Relaxed structures: P63/mmc Ti2GaC(0001) on P63mc CdS(10-10)

7 cells of Ti2GaC(0001) on 2 of CdS(10-10), with [5-4-10] along [1-21-3]; the film is strained by +2.4% and −3.7% in the plane and +0.5% along its normal. The learned potential PET-MAD placed the film on the substrate, for up to three pairs of terminations. DFT then relaxed up to 6 Å on each side of the interface, with the rest of the substrate held and the rest of the film rigid, and the same atoms of each slab alone.

The interface (14 C, 24 Cd, 14 Ga, 24 S and 28 Ti atoms), relaxed in r2SCAN+rVV10:
104
Lattice="4.1492 6.7608 0 -4.1492 6.7608 0 0 0 46.08" pbc="T T F"
S -2.075 4.019 6.763
S 2.075 4.019 6.763
Cd -2.071 6.305 7.515
Cd 2.078 6.305 7.515
Cd 0 3.365 8.004
Cd 0 10.125 8.004
S 0.002 0.775 8.152
S 0.002 7.536 8.152
S 0 4.176 10.469
S 0 10.937 10.469
Cd 0 6.713 10.571
Cd 0 13.474 10.571
Cd -2.075 3.383 11.695
Cd 2.075 3.383 11.695
S -2.075 7.603 11.695
S 2.075 7.603 11.695
S -2.075 4.223 14.091
S 2.075 4.223 14.091
Cd -2.075 6.763 14.091
Cd 2.075 6.763 14.091
S 0 0.842 15.289
Cd 0 3.383 15.289
S 0 7.603 15.289
Cd 0 10.144 15.289
Cd 0 0.003 17.684
S 0 4.223 17.684
Cd 0 6.764 17.684
S 0 10.984 17.684
Cd -2.075 3.383 18.882
Cd 2.075 3.383 18.882
S -2.075 7.603 18.882
S 2.075 7.603 18.882
S -2.075 4.223 21.278
S 2.075 4.223 21.278
Cd -2.075 6.763 21.278
Cd 2.075 6.763 21.278
Cd -0.002 3.093 22.242
S -0.015 7.704 22.385
Cd -0.004 10.226 22.384
S 0.001 0.652 22.725
S 0.032 4.448 24.406
Cd -0.302 6.934 24.709
S 0.157 10.892 24.761
Cd 0.117 13.206 25.812
Cd -1.74 3.747 26.026
Cd 1.979 4.241 25.957
S 1.462 7.417 26.532
S -1.798 8.254 26.486
Ti -0.421 7.012 28.245
Ti 0.094 4.092 28.34
Ti 2.5 6.027 28.287
Ti -3.396 7.916 28.3
Ti -1.097 9.879 28.315
Ti -2.823 5.043 28.366
Ti 1.94 8.931 28.359
C 1.318 2.804 29.439
C 0.735 5.699 29.427
C -2.232 6.671 29.443
C 3.098 7.635 29.448
C 0.14 8.595 29.43
C -0.442 11.497 29.439
C -1.636 3.788 29.526
Ti -0.435 2.482 30.619
Ti 1.928 4.426 30.595
Ti -1.029 5.417 30.608
Ti 1.328 7.311 30.603
Ti -1.627 8.281 30.603
Ti 0.724 10.207 30.619
Ti 0.133 13.117 30.607
Ga 0.186 4.119 32.794
Ga -2.778 5.085 32.794
Ga 2.557 6.051 32.794
Ga -0.407 7.017 32.794
Ga -3.371 7.983 32.794
Ga 1.964 8.949 32.794
Ga -1 9.914 32.794
Ti -0.433 2.495 34.955
Ti 1.938 4.427 34.955
Ti -1.026 5.393 34.955
Ti 1.345 7.324 34.955
Ti -1.618 8.29 34.955
Ti 0.753 10.222 34.955
Ti 0.16 13.119 34.955
C 1.341 2.813 36.104
C -1.622 3.779 36.104
C 0.749 5.711 36.104
C -2.215 6.677 36.104
C 3.12 7.643 36.104
C 0.156 8.608 36.104
C -0.437 11.506 36.104
Ti 0.15 4.095 37.262
Ti -2.813 5.06 37.262
Ti 2.521 6.026 37.262
Ti -0.442 6.992 37.262
Ti -3.406 7.958 37.262
Ti 1.929 8.924 37.262
Ti -1.035 9.889 37.262
Ga -0.456 2.475 39.402
Ga 1.915 4.407 39.402
Ga -1.049 5.372 39.402
Ga 1.322 7.304 39.402
Ga -1.641 8.27 39.402
Ga 0.73 10.202 39.402
Ga 0.137 13.099 39.402

The strained slab of P63/mmc Ti2GaC(0001) alone (14 C, 14 Ga and 28 Ti atoms), relaxed in r2SCAN+rVV10:
56
Lattice="4.1492 6.7608 0 -4.1492 6.7608 0 0 0 25.6" pbc="T T F"
Ti 0.704 1.191 7.243
Ti 0.111 4.089 7.243
Ti -2.853 5.054 7.243
Ti 2.482 6.02 7.243
Ti -0.482 6.986 7.243
Ti 1.889 8.918 7.243
Ti -1.075 9.883 7.243
C 1.304 2.809 8.376
C -1.66 3.775 8.376
C 0.711 5.707 8.376
C -2.253 6.673 8.376
C 3.082 7.639 8.376
C 0.118 8.605 8.376
C -0.474 11.502 8.376
Ti -0.468 2.492 9.542
Ti 1.903 4.424 9.542
Ti -1.061 5.39 9.542
Ti 1.31 7.322 9.542
Ti -1.654 8.287 9.542
Ti 0.717 10.219 9.542
Ti 0.124 13.116 9.542
Ga 0.162 4.123 11.732
Ga -2.802 5.089 11.732
Ga 2.533 6.055 11.732
Ga -0.431 7.02 11.732
Ga -3.395 7.986 11.732
Ga 1.94 8.952 11.732
Ga -1.024 9.918 11.732
Ti -0.457 2.499 13.893
Ti 1.914 4.43 13.893
Ti -1.05 5.396 13.893
Ti 1.321 7.328 13.893
Ti -1.642 8.293 13.893
Ti 0.729 10.225 13.893
Ti 0.136 13.123 13.893
C 1.317 2.817 15.041
C -1.646 3.783 15.041
C 0.725 5.715 15.041
C -2.239 6.68 15.041
C 3.096 7.646 15.041
C 0.132 8.612 15.041
C -0.461 11.51 15.041
Ti 0.719 1.201 16.199
Ti 0.126 4.098 16.199
Ti -2.837 5.064 16.199
Ti 2.497 6.03 16.199
Ti -0.467 6.996 16.199
Ti 1.905 8.927 16.199
Ti -1.059 9.893 16.199
Ga -0.48 2.479 18.34
Ga 1.891 4.41 18.34
Ga -1.073 5.376 18.34
Ga 1.298 7.308 18.34
Ga -1.665 8.274 18.34
Ga 0.706 10.205 18.34
Ga 0.113 13.103 18.34
